Relaxed structures from a DFT study of HCl adsorbed on Al/Ni-terminated NiAl(110) precovered with 8.5 Cl per nm²

They can include metastable forms and reference structures, such as a clean host or a free molecule. Learned potentials proposed many of the starting structures, and made any amorphous part.

A slab (Al32Cl9HNi32), relaxed in rev-vdW-DF2 with the first 32 atoms held:
74
Lattice="9.9787 0 0 -3.3262 9.408 0 0 0 25" pbc="T T F"
Ni 0 0 6
Al 2.495 0 6
Ni 4.989 0 6
Al 7.484 0 6
Al -0.832 2.352 6
Ni 1.663 2.352 6
Al 4.158 2.352 6
Ni 6.652 2.352 6
Ni -1.663 4.704 6
Al 0.832 4.704 6
Ni 3.326 4.704 6
Al 5.821 4.704 6
Al -2.495 7.056 6
Ni 0 7.056 6
Al 2.495 7.056 6
Ni 4.989 7.056 6
Al 0.832 1.176 8.037
Ni 3.326 1.176 8.037
Al 5.821 1.176 8.037
Ni 8.316 1.176 8.037
Ni 0 3.528 8.037
Al 2.495 3.528 8.037
Ni 4.989 3.528 8.037
Al 7.484 3.528 8.037
Al -0.832 5.88 8.037
Ni 1.663 5.88 8.037
Al 4.158 5.88 8.037
Ni 6.653 5.88 8.037
Ni -1.663 8.232 8.037
Al 0.832 8.232 8.037
Ni 3.326 8.232 8.037
Al 5.821 8.232 8.037
Al 2.495 -0.001 10.005
Al 7.483 0.001 10.007
Al 4.158 2.352 10.006
Al 9.146 2.353 10.007
Al 0.832 4.705 10.008
Al 5.821 4.705 10.006
Al -2.494 7.056 10.005
Al 2.494 7.056 10.008
Ni 4.978 0.006 10.137
Ni 6.662 2.345 10.138
Ni 1.65 2.357 10.134
Ni 3.337 4.697 10.136
Ni 8.306 4.713 10.137
Ni 0.012 7.048 10.138
Ni 4.98 7.067 10.134
Ni -3.316 9.401 10.136
Ni 3.369 1.144 11.896
Ni 8.271 1.208 11.899
Ni 0.043 3.498 11.899
Ni 4.942 3.561 11.9
Ni 1.627 5.905 11.905
Ni 6.698 5.851 11.896
Ni 3.369 8.202 11.899
Ni -1.709 8.264 11.895
Al 0.831 1.176 12.21
Al 5.819 1.176 12.21
Al 2.493 3.523 12.201
Al 7.484 3.53 12.21
Al -0.83 5.88 12.211
Al 4.163 5.883 12.201
Al 0.832 8.231 12.211
Al 5.821 8.233 12.21
Cl 9.176 0.568 13.995
Cl 2.466 1.79 13.993
Cl 5.851 2.919 13.993
Cl -0.859 4.142 13.997
Cl 2.515 5.279 14.021
Cl 5.788 6.488 13.993
Cl -0.811 7.631 13.983
Cl 2.462 8.838 13.998
H 1.343 6.013 16.081
Cl 0.683 6.416 17.122

A slab (Al32Cl9HNi32), relaxed in rev-vdW-DF2 with the first 32 atoms held:
74
Lattice="9.9787 0 0 -3.3262 9.408 0 0 0 25" pbc="T T F"
Ni 0 0 6
Al 2.495 0 6
Ni 4.989 0 6
Al 7.484 0 6
Al -0.832 2.352 6
Ni 1.663 2.352 6
Al 4.158 2.352 6
Ni 6.652 2.352 6
Ni -1.663 4.704 6
Al 0.832 4.704 6
Ni 3.326 4.704 6
Al 5.821 4.704 6
Al -2.495 7.056 6
Ni 0 7.056 6
Al 2.495 7.056 6
Ni 4.989 7.056 6
Al 0.832 1.176 8.037
Ni 3.326 1.176 8.037
Al 5.821 1.176 8.037
Ni 8.316 1.176 8.037
Ni 0 3.528 8.037
Al 2.495 3.528 8.037
Ni 4.989 3.528 8.037
Al 7.484 3.528 8.037
Al -0.832 5.88 8.037
Ni 1.663 5.88 8.037
Al 4.158 5.88 8.037
Ni 6.653 5.88 8.037
Ni -1.663 8.232 8.037
Al 0.832 8.232 8.037
Ni 3.326 8.232 8.037
Al 5.821 8.232 8.037
Al 2.495 0.001 10.007
Al 7.484 0 10.006
Al -0.832 2.352 10.007
Al 4.159 2.352 10.006
Al 0.831 4.704 10.007
Al 5.821 4.703 10.006
Al -2.495 7.056 10.006
Al 2.494 7.056 10.006
Ni 4.979 0.008 10.137
Ni 6.663 2.344 10.137
Ni 1.653 2.361 10.136
Ni 3.338 4.696 10.135
Ni 8.305 4.711 10.136
Ni 0.01 7.049 10.137
Ni 4.977 7.062 10.134
Ni -3.315 9.401 10.137
Ni 3.372 1.148 11.898
Ni 8.277 1.203 11.899
Ni 0.044 3.495 11.899
Ni 4.947 3.558 11.899
Ni 6.695 5.848 11.897
Ni 1.622 5.909 11.896
Ni 3.371 8.202 11.899
Ni -1.712 8.266 11.898
Al 0.833 1.177 12.209
Al 5.822 1.175 12.211
Al 2.496 3.527 12.209
Al 7.485 3.528 12.21
Al -0.831 5.88 12.208
Al 4.159 5.879 12.209
Al 0.832 8.232 12.209
Al 5.82 8.23 12.205
Cl 9.15 0.592 14.024
Cl 2.458 1.772 13.998
Cl 5.854 2.919 13.995
Cl -0.86 4.141 13.994
Cl 2.528 5.266 13.994
Cl 5.797 6.5 13.995
Cl -0.788 7.62 13.983
Cl 2.469 8.841 13.995
H -3.169 9.027 16.116
Cl -2.6 8.467 17.136

A slab (Al32Cl9HNi32), relaxed in rev-vdW-DF2 with the first 32 atoms held:
74
Lattice="9.9787 0 0 -3.3262 9.408 0 0 0 25" pbc="T T F"
Ni 0 0 6
Al 2.495 0 6
Ni 4.989 0 6
Al 7.484 0 6
Al -0.832 2.352 6
Ni 1.663 2.352 6
Al 4.158 2.352 6
Ni 6.652 2.352 6
Ni -1.663 4.704 6
Al 0.832 4.704 6
Ni 3.326 4.704 6
Al 5.821 4.704 6
Al -2.495 7.056 6
Ni 0 7.056 6
Al 2.495 7.056 6
Ni 4.989 7.056 6
Al 0.832 1.176 8.037
Ni 3.326 1.176 8.037
Al 5.821 1.176 8.037
Ni 8.316 1.176 8.037
Ni 0 3.528 8.037
Al 2.495 3.528 8.037
Ni 4.989 3.528 8.037
Al 7.484 3.528 8.037
Al -0.832 5.88 8.037
Ni 1.663 5.88 8.037
Al 4.158 5.88 8.037
Ni 6.653 5.88 8.037
Ni -1.663 8.232 8.037
Al 0.832 8.232 8.037
Ni 3.326 8.232 8.037
Al 5.821 8.232 8.037
Al 7.499 0.023 10.021
Al 4.147 2.346 9.994
Al 9.136 2.353 10.038
Al 0.821 4.696 10.018
Al 5.829 4.707 10.009
Al -2.488 7.048 10.024
Al 2.509 7.066 9.966
Al -0.839 9.386 10.01
Ni 5.001 0.001 10.091
Ni 1.635 2.322 10.139
Ni 3.313 4.707 10.101
Ni -0.005 7.021 10.137
Ni 5.021 7.072 10.104
Ni 0.008 0.009 10.166
Ni 6.649 2.388 10.151
Ni 8.31 4.702 10.201
Ni 3.277 1.18 11.87
Ni 0.012 3.503 11.943
Ni 4.983 3.491 11.879
Ni 6.599 5.917 11.945
Ni 1.689 5.955 11.859
Ni -1.736 8.258 11.927
Ni 3.322 8.25 11.865
Ni 8.374 1.13 11.966
Al 2.465 3.531 12.118
Al 4.186 5.863 12.079
Al 0.791 8.268 12.11
Al 5.858 1.166 12.157
Al 0.848 1.18 12.346
Al 7.444 3.516 12.284
Al -0.791 5.864 12.266
Al 5.804 8.236 12.273
Cl 2.891 6.85 13.797
Cl 4.452 0.529 13.917
Cl -0.872 7.528 13.946
Cl 7.559 1.822 14.015
Cl 3.796 3.724 13.971
Cl 0.147 4.442 14.012
Cl 6.928 5.034 14.025
Cl 1.042 1.23 14.651
Cl 5.726 8.184 14.746
H 6.637 9.306 14.813

A slab (Al32Cl9HNi32), relaxed in rev-vdW-DF2 with the first 32 atoms held:
74
Lattice="9.9787 0 0 -3.3262 9.408 0 0 0 25" pbc="T T F"
Ni 0 0 6
Al 2.495 0 6
Ni 4.989 0 6
Al 7.484 0 6
Al -0.832 2.352 6
Ni 1.663 2.352 6
Al 4.158 2.352 6
Ni 6.652 2.352 6
Ni -1.663 4.704 6
Al 0.832 4.704 6
Ni 3.326 4.704 6
Al 5.821 4.704 6
Al -2.495 7.056 6
Ni 0 7.056 6
Al 2.495 7.056 6
Ni 4.989 7.056 6
Al 0.832 1.176 8.037
Ni 3.326 1.176 8.037
Al 5.821 1.176 8.037
Ni 8.316 1.176 8.037
Ni 0 3.528 8.037
Al 2.495 3.528 8.037
Ni 4.989 3.528 8.037
Al 7.484 3.528 8.037
Al -0.832 5.88 8.037
Ni 1.663 5.88 8.037
Al 4.158 5.88 8.037
Ni 6.653 5.88 8.037
Ni -1.663 8.232 8.037
Al 0.832 8.232 8.037
Ni 3.326 8.232 8.037
Al 5.821 8.232 8.037
Al 2.494 0 10.007
Al 7.483 0 10.006
Al -0.832 2.352 10.006
Al 4.157 2.352 10.007
Al 0.832 4.705 10.006
Al 5.821 4.704 10.006
Al -2.495 7.056 10.007
Al 2.494 7.057 10.006
Ni 4.978 0.008 10.137
Ni 6.663 2.345 10.136
Ni 1.652 2.36 10.137
Ni 3.336 4.696 10.136
Ni 8.305 4.712 10.136
Ni 0.01 7.048 10.137
Ni 4.979 7.064 10.136
Ni -3.316 9.401 10.136
Ni 3.368 1.145 11.899
Ni 8.271 1.205 11.898
Ni 0.046 3.495 11.897
Ni 4.945 3.559 11.898
Ni 6.695 5.849 11.898
Ni 1.62 5.911 11.898
Ni 3.368 8.203 11.898
Ni -1.707 8.263 11.899
Al 0.831 1.176 12.21
Al 5.82 1.177 12.209
Al 2.495 3.528 12.21
Al 7.485 3.528 12.209
Al -0.832 5.88 12.21
Al 4.156 5.88 12.205
Al 0.83 8.232 12.21
Al 5.82 8.234 12.206
Cl 9.172 0.57 13.999
Cl 2.466 1.778 14
Cl 5.849 2.914 13.995
Cl -0.854 4.124 13.987
Cl 2.518 5.266 13.998
Cl 5.782 6.492 13.995
Cl -0.811 7.612 13.999
Cl 2.46 8.833 13.999
Cl 7.128 5.136 16.97
H 7.771 4.51 17.899

A slab (Al32Cl9HNi32), relaxed in rev-vdW-DF2 with the first 32 atoms held:
74
Lattice="9.9787 0 0 -3.3262 9.408 0 0 0 25" pbc="T T F"
Ni 0 0 6
Al 2.495 0 6
Ni 4.989 0 6
Al 7.484 0 6
Al -0.832 2.352 6
Ni 1.663 2.352 6
Al 4.158 2.352 6
Ni 6.652 2.352 6
Ni -1.663 4.704 6
Al 0.832 4.704 6
Ni 3.326 4.704 6
Al 5.821 4.704 6
Al -2.495 7.056 6
Ni 0 7.056 6
Al 2.495 7.056 6
Ni 4.989 7.056 6
Al 0.832 1.176 8.037
Ni 3.326 1.176 8.037
Al 5.821 1.176 8.037
Ni 8.316 1.176 8.037
Ni 0 3.528 8.037
Al 2.495 3.528 8.037
Ni 4.989 3.528 8.037
Al 7.484 3.528 8.037
Al -0.832 5.88 8.037
Ni 1.663 5.88 8.037
Al 4.158 5.88 8.037
Ni 6.653 5.88 8.037
Ni -1.663 8.232 8.037
Al 0.832 8.232 8.037
Ni 3.326 8.232 8.037
Al 5.821 8.232 8.037
Al 2.494 0 10.007
Al 7.485 0 10.006
Al -0.832 2.352 10.006
Al 4.157 2.352 10.006
Al 0.831 4.704 10.006
Al 5.821 4.704 10.007
Al -2.495 7.056 10.007
Al 2.495 7.057 10.006
Ni 4.978 0.007 10.136
Ni 6.663 2.345 10.135
Ni 1.653 2.36 10.137
Ni 3.336 4.697 10.137
Ni 8.305 4.712 10.136
Ni 0.011 7.048 10.137
Ni 4.978 7.063 10.137
Ni -3.315 9.4 10.136
Ni 3.37 1.145 11.899
Ni 8.274 1.205 11.898
Ni 0.042 3.496 11.898
Ni 4.945 3.559 11.898
Ni 6.696 5.849 11.899
Ni 1.616 5.913 11.896
Ni 3.37 8.203 11.898
Ni -1.707 8.262 11.9
Al 0.833 1.176 12.209
Al 5.822 1.174 12.204
Al 2.494 3.529 12.21
Al 7.486 3.528 12.204
Al -0.833 5.88 12.21
Al 4.157 5.88 12.21
Al 0.831 8.233 12.21
Al 5.821 8.231 12.209
Cl 9.176 0.566 13.999
Cl 2.467 1.79 13.997
Cl 5.861 2.912 13.993
Cl -0.856 4.138 13.999
Cl 2.509 5.281 13.987
Cl 5.786 6.481 13.998
Cl -0.807 7.627 14
Cl 2.465 8.836 13.998
Cl 4.263 3.902 16.959
H 3.503 4.392 17.88
